Relaxed structures: Ir(001) on V2O5(001) (shcherbinaite structure)

The metal film is strained to fit the substrate, and the learned potential PET-MAD placed it. DFT then relaxed the substrate's upper half and the film's two nearest planes, with the rest of the film rigid.

The substrate's slab alone (60 O and 24 V atoms), relaxed in r2SCAN+rVV10:
84
Lattice="10.6112 0 0 0 11.5532 0 0 0 26.8899" pbc="T T F"
O 1.769 4.046 5.501
O 5.306 4.046 5.501
O 8.843 4.046 5.501
O 1.769 7.508 5.5
O 5.306 7.508 5.5
O 8.843 7.508 5.5
V 1.769 4.054 7.06
V 5.306 4.054 7.06
V 8.843 4.054 7.06
V 1.769 7.501 7.059
V 5.306 7.501 7.059
V 8.843 7.501 7.059
O 0 3.637 7.532
O 3.537 3.637 7.532
O 7.075 3.637 7.532
O 1.769 5.777 7.499
O 5.306 5.777 7.499
O 8.843 5.777 7.499
O 0 7.918 7.531
O 3.538 7.918 7.531
O 7.075 7.918 7.531
O 0 0.001 7.566
O 3.537 0.001 7.566
O 7.075 0.001 7.566
O 1.769 2.05 7.565
O 5.306 2.05 7.565
O 8.843 2.05 7.565
O 1.769 9.505 7.565
O 5.306 9.505 7.565
O 8.843 9.505 7.565
V 0 1.71 8.079
V 3.537 1.71 8.079
V 7.074 1.71 8.079
V 0 9.844 8.079
V 3.537 9.844 8.079
V 7.074 9.844 8.079
O 0 1.695 9.652
O 3.537 1.695 9.652
O 7.074 1.695 9.652
O 0 9.858 9.652
O 3.537 9.858 9.652
O 7.074 9.858 9.652
O 1.768 4.081 9.777
O 5.306 4.081 9.777
O 8.843 4.081 9.777
O 1.768 7.472 9.777
O 5.306 7.472 9.777
O 8.843 7.472 9.777
V 1.768 4.067 11.35
V 5.306 4.067 11.35
V 8.843 4.067 11.35
V 1.768 7.486 11.35
V 5.306 7.486 11.35
V 8.843 7.486 11.35
O 0 0 11.93
O 3.537 0 11.93
O 7.074 0 11.93
O 1.768 2.141 11.898
O 5.306 2.141 11.898
O 8.843 2.141 11.898
O 0 3.727 11.864
O 3.537 3.727 11.864
O 7.074 3.727 11.864
O 1.768 5.776 11.863
O 5.305 5.776 11.863
O 8.842 5.776 11.863
O 0 7.826 11.864
O 3.537 7.826 11.864
O 7.074 7.826 11.864
O 1.768 9.412 11.897
O 5.306 9.412 11.897
O 8.843 9.412 11.897
V 0 1.723 12.369
V 3.537 1.723 12.369
V 7.074 1.723 12.369
V 0 9.829 12.369
V 3.537 9.829 12.369
V 7.074 9.829 12.369
O -0.001 1.73 13.928
O 3.537 1.73 13.928
O 7.074 1.73 13.928
O 0 9.823 13.928
O 3.537 9.823 13.928
O 7.074 9.823 13.928

The strained film alone (64 Ir atoms), relaxed in r2SCAN+rVV10:
64
Lattice="10.6112 0 0 0 11.5532 0 0 0 26.8899" pbc="T T F"
Ir 0.483 0.256 16.171
Ir 3.136 0.256 16.171
Ir 5.789 0.256 16.171
Ir 8.442 0.256 16.171
Ir 0.483 3.144 16.171
Ir 3.136 3.144 16.171
Ir 5.789 3.144 16.171
Ir 8.442 3.144 16.171
Ir 0.483 6.032 16.171
Ir 3.136 6.032 16.171
Ir 5.789 6.032 16.171
Ir 8.442 6.032 16.171
Ir 0.483 8.921 16.171
Ir 3.136 8.921 16.171
Ir 5.789 8.921 16.171
Ir 8.442 8.921 16.171
Ir 1.81 1.699 17.945
Ir 4.463 1.699 17.945
Ir 7.116 1.699 17.945
Ir 9.769 1.699 17.945
Ir 1.81 4.587 17.945
Ir 4.463 4.587 17.945
Ir 7.116 4.587 17.945
Ir 9.769 4.587 17.945
Ir 1.81 7.476 17.945
Ir 4.463 7.476 17.945
Ir 7.116 7.476 17.945
Ir 9.769 7.476 17.945
Ir 1.81 10.364 17.945
Ir 4.463 10.364 17.945
Ir 7.116 10.364 17.945
Ir 9.769 10.364 17.945
Ir 0.484 0.256 19.84
Ir 3.137 0.256 19.84
Ir 5.79 0.256 19.84
Ir 8.443 0.256 19.84
Ir 0.484 3.145 19.84
Ir 3.137 3.145 19.84
Ir 5.79 3.145 19.84
Ir 8.443 3.145 19.84
Ir 0.484 6.033 19.84
Ir 3.137 6.033 19.84
Ir 5.79 6.033 19.84
Ir 8.443 6.033 19.84
Ir 0.484 8.921 19.84
Ir 3.137 8.921 19.84
Ir 5.79 8.921 19.84
Ir 8.443 8.921 19.84
Ir 1.811 1.701 21.757
Ir 4.463 1.701 21.757
Ir 7.116 1.701 21.757
Ir 9.769 1.701 21.757
Ir 1.811 4.589 21.757
Ir 4.463 4.589 21.757
Ir 7.116 4.589 21.757
Ir 9.769 4.589 21.757
Ir 1.811 7.477 21.757
Ir 4.463 7.477 21.757
Ir 7.116 7.477 21.757
Ir 9.769 7.477 21.757
Ir 1.811 10.365 21.757
Ir 4.463 10.365 21.757
Ir 7.116 10.365 21.757
Ir 9.769 10.365 21.757
